Relaxed structures from a DFT study of one Sn atom on free-standing graphene with a four-atom hole (one C and its three neighbours)

They can include metastable forms and reference structures, such as a clean host or a free molecule. Learned potentials proposed many of the starting structures, and made any amorphous part.

A slab (C68Sn), relaxed in r2SCAN+rVV10:
69
Lattice="14.7285 0 0 -7.3642 12.7552 0 0 0 14" pbc="T T F"
C 7.363 10.301 5.91
C 7.362 0.001 6.039
C 2.091 1.229 6.005
C 12.637 1.227 6.004
C 4.804 1.395 6.017
C 7.363 1.418 6.017
C 9.922 1.394 6.015
C 3.496 2.026 6.006
C 11.227 2.026 6.005
C -0.885 2.089 6.003
C 0.884 2.09 6.001
C 6.088 2.113 6.007
C 8.636 2.113 6.006
C -1.166 3.502 6.01
C 1.163 3.502 6.008
C 3.604 3.471 6.001
C 6.114 3.535 5.992
C 8.612 3.535 5.991
C 11.121 3.471 6
C -2.409 4.208 6.009
C 2.405 4.209 6.009
C 4.87 4.224 5.995
C 9.854 4.224 5.994
C -0.002 4.285 6.018
C 7.362 4.257 5.984
C -2.445 5.649 6.023
C -0.002 5.679 6.035
C 2.443 5.65 6.024
C 4.903 5.671 5.998
C 7.363 5.695 5.975
C 9.823 5.672 5.996
C -3.68 6.38 6.017
C -1.232 6.379 6.041
C 1.229 6.379 6.042
C 3.676 6.38 6.019
C 6.141 6.428 5.983
C 8.584 6.428 5.98
C -3.691 7.813 6.035
C 3.689 7.814 6.04
C 6.157 7.892 5.985
C 8.569 7.892 5.98
C -4.921 8.569 6.026
C 4.918 8.569 6.034
C 7.363 8.702 5.958
C -3.756 12.018 6.048
C 3.754 12.018 6.043
C 1.251 12.052 6.049
C -5.119 12.481 6.008
C 5.114 12.482 6.004
C -2.52 12.742 6.044
C 2.516 12.742 6.04
C -1.23 7.792 6.057
C 1.227 7.792 6.058
C -2.455 8.502 6.057
C -0.002 8.504 6.064
C 2.452 8.502 6.06
C -2.44 9.914 6.063
C -0.001 9.925 6.065
C 2.438 9.914 6.065
C -4.896 9.992 6.067
C 4.894 9.992 6.075
C -3.655 10.613 6.064
C -1.227 10.633 6.062
C 1.224 10.632 6.062
C 3.652 10.613 6.065
C -5.99 10.985 6.059
C 5.987 10.986 6.067
C -1.253 12.052 6.051
Sn 7.372 11.125 8.09

A slab (C68Sn), relaxed in r2SCAN+rVV10:
69
Lattice="14.7285 0 0 -7.3642 12.7552 0 0 0 14" pbc="T T F"
C 2.087 1.205 5.943
C 12.664 1.267 5.947
C 4.814 1.398 5.947
C 7.376 1.423 5.95
C 9.935 1.404 5.949
C 3.506 2.025 5.943
C 11.253 2.036 5.945
C -0.85 2.096 5.938
C 0.874 2.087 5.941
C 6.101 2.117 5.943
C 8.652 2.119 5.941
C -1.149 3.52 5.935
C 1.172 3.5 5.942
C 3.617 3.471 5.941
C 6.128 3.539 5.935
C 8.626 3.543 5.931
C 11.137 3.48 5.933
C -2.391 4.217 5.934
C 2.415 4.209 5.945
C 4.884 4.226 5.938
C 9.87 4.231 5.929
C 0.012 4.294 5.94
C 7.379 4.261 5.93
C -2.431 5.661 5.938
C 0.013 5.688 5.948
C 4.92 5.678 5.942
C 7.381 5.7 5.929
C 9.836 5.679 5.929
C -3.665 6.388 5.935
C -1.218 6.387 5.948
C 6.161 6.434 5.936
C 8.599 6.433 5.928
C -3.678 7.821 5.941
C 6.183 7.903 5.943
C 8.582 7.907 5.933
C -4.908 8.578 5.937
C 7.389 8.729 5.941
C -4.891 10.001 5.941
C 7.428 10.334 5.945
C -5.975 10.971 5.94
C -5.121 12.47 5.946
C 7.371 0.006 5.966
C 9.879 -0.001 5.972
C 2.454 5.65 5.952
C 1.241 6.383 5.958
C 3.691 6.382 5.954
C -1.219 7.801 5.959
C 1.237 7.797 5.971
C 3.706 7.814 5.969
C -2.443 8.508 5.954
C 0.011 8.511 5.973
C 2.462 8.504 5.981
C 4.938 8.557 5.966
C -2.432 9.924 5.96
C 0.006 9.93 5.979
C 2.434 9.91 5.996
C 4.924 9.992 5.977
C -3.639 10.62 5.952
C -1.216 10.64 5.971
C 1.231 10.636 5.987
C 3.655 10.614 6.011
C 6.025 10.979 5.977
C -3.747 12.021 5.953
C 3.75 12.025 5.981
C -1.245 12.056 5.966
C 1.255 12.058 5.979
C 5.156 12.484 5.98
C -2.512 12.743 5.956
Sn 4.96 11.365 8.072

A slab (C68Sn), relaxed in r2SCAN+rVV10:
69
Lattice="14.7285 0 0 -7.3642 12.7552 0 0 0 14" pbc="T T F"
C 2.106 1.216 5.91
C 12.601 1.186 6.002
C 4.796 1.376 5.977
C 7.345 1.401 5.991
C 9.9 1.377 5.996
C 3.49 2.016 5.957
C 11.204 2.007 6.004
C -0.907 2.074 6.005
C 6.071 2.096 5.979
C 8.614 2.097 5.992
C -1.185 3.483 6.045
C 3.589 3.465 5.984
C 6.095 3.519 5.976
C 8.59 3.518 5.994
C 11.099 3.454 6.018
C 2.383 4.2 6.031
C 4.849 4.211 5.982
C 7.34 4.239 5.986
C 9.834 4.208 6.011
C 12.297 4.194 6.044
C 2.423 5.642 6.032
C 4.885 5.662 5.994
C 7.341 5.681 5.995
C 9.799 5.658 6.022
C 1.208 6.369 6.05
C 3.658 6.37 6.01
C 6.122 6.413 5.994
C 8.559 6.415 6.012
C 11.026 6.367 6.043
C 1.211 7.785 6.041
C 3.674 7.803 6.009
C 6.141 7.887 5.997
C 8.539 7.886 6.021
C -0.02 8.493 6.048
C 2.435 8.49 6.022
C 4.903 8.556 5.998
C 9.779 8.555 6.047
C 7.339 8.702 6.006
C -0.018 9.912 6.039
C 2.426 9.905 6.013
C -4.94 9.987 6.049
C 4.894 9.985 5.995
C 7.326 10.319 6.003
C -1.245 10.619 6.044
C 1.205 10.621 6.02
C 3.633 10.603 5.999
C -6.023 10.936 6.008
C 5.977 10.933 5.995
C -1.267 12.033 6.024
C 1.23 12.036 6.007
C 3.729 12.002 5.996
C 5.094 12.466 5.996
C -2.536 12.721 6.02
C -0.02 12.741 6.005
C 2.496 12.725 5.997
C 0.825 2.065 6.067
C 1.139 3.51 6.074
C -0.019 4.274 6.065
C -2.466 5.634 6.052
C -0.021 5.676 6.06
C -1.251 6.367 6.058
C -3.719 7.802 6.053
C -1.25 7.782 6.057
C -2.476 8.489 6.058
C -2.46 9.899 6.056
C -3.673 10.602 6.061
C -3.756 11.988 6.064
C -5.163 12.438 6.058
Sn 1.396 0.794 8.09

A slab (C68Sn), relaxed in r2SCAN+rVV10:
69
Lattice="14.7285 0 0 -7.3642 12.7552 0 0 0 14" pbc="T T F"
C 12.382 1.143 6.416
C 9.855 1.354 6.428
C 11.121 1.975 6.42
C 9.87 4.218 6.437
C 8.586 6.442 6.438
C 6.099 7.861 6.429
C 4.849 8.53 6.439
C 7.27 8.647 6.424
C 4.785 9.941 6.39
C 7.181 10.157 6.418
C 3.527 10.541 6.408
C 5.846 10.87 6.372
C 3.636 11.93 6.392
C 4.972 12.385 6.372
C 2.446 12.692 6.44
C 13.56 1.888 6.507
C 8.643 2.108 6.475
C 11.11 3.433 6.455
C 8.639 3.535 6.452
C 7.414 4.282 6.498
C 7.38 5.716 6.454
C 9.823 5.673 6.465
C 6.145 6.433 6.476
C 3.636 7.795 6.534
C 8.527 7.907 6.457
C 2.338 9.855 6.504
C 8.414 10.806 6.504
C 1.202 12.007 6.534
C 7.415 1.418 6.597
C 6.202 3.582 6.65
C 12.328 4.139 6.563
C -2.458 5.599 6.615
C 4.935 5.713 6.599
C 3.679 6.387 6.635
C 11.035 6.373 6.558
C -3.744 7.829 6.616
C 2.376 8.448 6.573
C 9.748 8.611 6.563
C 1.139 10.591 6.573
C 0.006 12.75 6.634
C 6.221 2.157 6.732
C -1.157 3.355 6.659
C 4.978 4.309 6.732
C -1.25 6.318 6.7
C 1.162 7.738 6.68
C -1.287 7.76 6.707
C -2.518 8.514 6.702
C -0.069 8.464 6.698
C -0.082 9.893 6.68
C -5.037 10.079 6.66
C -0.016 5.578 6.79
C 2.467 5.666 6.787
C 1.201 6.323 6.771
C -2.542 9.95 6.795
C -1.288 10.633 6.774
C -1.224 12.06 6.788
C 0.031 4.141 6.875
C -3.763 10.71 6.882
C 4.96 0.048 6.994
Sn 0.547 0.316 7.011
C 5.023 1.467 6.994
C 3.783 3.616 6.993
C 2.521 4.271 6.994
C 3.865 2.231 7.213
C 1.31 3.521 7.163
C -3.658 12.129 7.171
C 2.641 0.15 7.628
C 2.712 1.564 7.598
C 1.451 2.204 7.61

A slab (C68Sn), relaxed in r2SCAN+rVV10:
69
Lattice="14.7285 0 0 -7.3642 12.7552 0 0 0 14" pbc="T T F"
Sn 1.399 0.8 5.91
C 0.824 2.069 7.933
C 1.139 3.513 7.925
C -0.019 4.278 7.933
C -2.466 5.638 7.945
C -0.021 5.679 7.937
C -1.25 6.371 7.939
C 1.209 6.373 7.948
C -3.718 7.806 7.944
C -1.25 7.786 7.941
C -2.476 8.493 7.939
C -0.02 8.497 7.95
C -2.46 9.903 7.941
C -4.94 9.991 7.948
C -3.673 10.606 7.936
C -3.756 11.991 7.935
C -5.163 12.441 7.942
C 12.601 1.19 7.996
C 4.796 1.38 8.024
C 7.345 1.405 8.01
C 9.9 1.38 8.003
C 3.49 2.02 8.044
C 11.204 2.011 7.994
C -0.906 2.078 7.993
C 6.071 2.099 8.023
C 8.615 2.101 8.008
C -1.185 3.487 7.951
C 3.589 3.469 8.018
C 6.096 3.523 8.026
C 8.59 3.522 8.006
C 11.099 3.457 7.979
C 2.383 4.203 7.97
C 4.849 4.214 8.02
C 7.34 4.243 8.015
C 9.834 4.212 7.988
C 12.298 4.197 7.952
C 2.423 5.646 7.967
C 4.886 5.665 8.007
C 7.341 5.684 8.005
C 9.799 5.661 7.975
C 3.658 6.374 7.99
C 6.122 6.417 8.007
C 8.56 6.418 7.987
C 11.026 6.371 7.953
C 1.211 7.789 7.956
C 3.674 7.807 7.99
C 6.142 7.89 8.003
C 8.54 7.89 7.978
C 2.436 8.494 7.976
C 4.904 8.559 8.001
C 9.78 8.559 7.95
C 7.339 8.706 7.993
C -0.017 9.916 7.958
C 2.427 9.909 7.984
C 4.895 9.989 8.003
C 7.327 10.322 7.996
C -1.245 10.622 7.953
C 1.205 10.625 7.977
C 3.633 10.607 7.998
C -6.022 10.94 7.99
C 5.977 10.937 8.004
C -1.267 12.037 7.974
C 1.23 12.04 7.992
C 3.73 12.006 8.002
C 5.094 12.47 8.003
C -2.536 12.725 7.979
C -0.02 12.744 7.994
C 2.497 12.729 8.002
C 2.106 1.219 8.09

A slab (C68Sn, net moment 1 μB), relaxed in r2SCAN+rVV10:
69
Lattice="14.7285 0 0 -7.3642 12.7552 0 0 0 14" pbc="T T F"
C 7.366 1.409 6.02
C 9.821 1.388 6.032
C 6.139 2.121 6.035
C 8.593 2.121 6.022
C 0.002 12.739 6.038
C 4.911 1.389 6.055
C 3.664 2.041 6.137
C 11.068 2.04 6.103
C 6.143 3.548 6.07
C 8.591 3.549 6.057
C 4.909 4.245 6.144
C 9.824 4.245 6.119
C 7.367 4.278 6.076
C 7.367 5.721 6.127
C -1.209 10.602 6.128
C 1.214 10.601 6.12
C 3.625 10.595 6.146
C -3.671 11.998 6.137
C -1.221 12.022 6.071
C 1.226 12.022 6.061
C 3.677 11.998 6.119
C -2.451 12.73 6.077
C 2.455 12.729 6.059
C 3.682 3.49 6.201
C 11.054 3.488 6.165
C 4.928 5.693 6.18
C 9.806 5.691 6.163
C 3.696 6.383 6.233
C 11.04 6.38 6.218
C 6.154 6.452 6.163
C 8.58 6.452 6.155
C -3.693 7.812 6.219
C 3.699 7.814 6.223
C 6.168 7.924 6.192
C 8.565 7.924 6.189
C -2.443 8.468 6.219
C 0.003 8.459 6.238
C 2.448 8.469 6.218
C -4.919 8.58 6.206
C 4.924 8.58 6.207
C 7.367 8.739 6.197
C -2.426 9.885 6.165
C 0.003 9.885 6.159
C 2.431 9.885 6.155
C -4.899 10.012 6.208
C 4.903 10.013 6.197
C 7.365 10.36 6.218
C -3.62 10.596 6.159
C -5.98 10.958 6.23
C 5.983 10.961 6.216
C -4.966 12.525 6.228
C 4.971 12.524 6.2
C 2.42 1.262 6.304
C 12.314 1.259 6.263
C 2.463 4.206 6.325
C 12.273 4.202 6.292
C -2.463 5.636 6.28
C 2.47 5.639 6.299
C -1.225 6.322 6.333
C 1.232 6.323 6.342
C -1.222 7.743 6.265
C 1.228 7.746 6.268
C 0.003 5.589 6.418
C -1.253 3.453 6.509
C 1.262 3.464 6.542
C 13.411 2.038 6.649
C 0.006 4.172 6.556
C 1.331 2.045 6.715
Sn -0.022 0.946 7.98
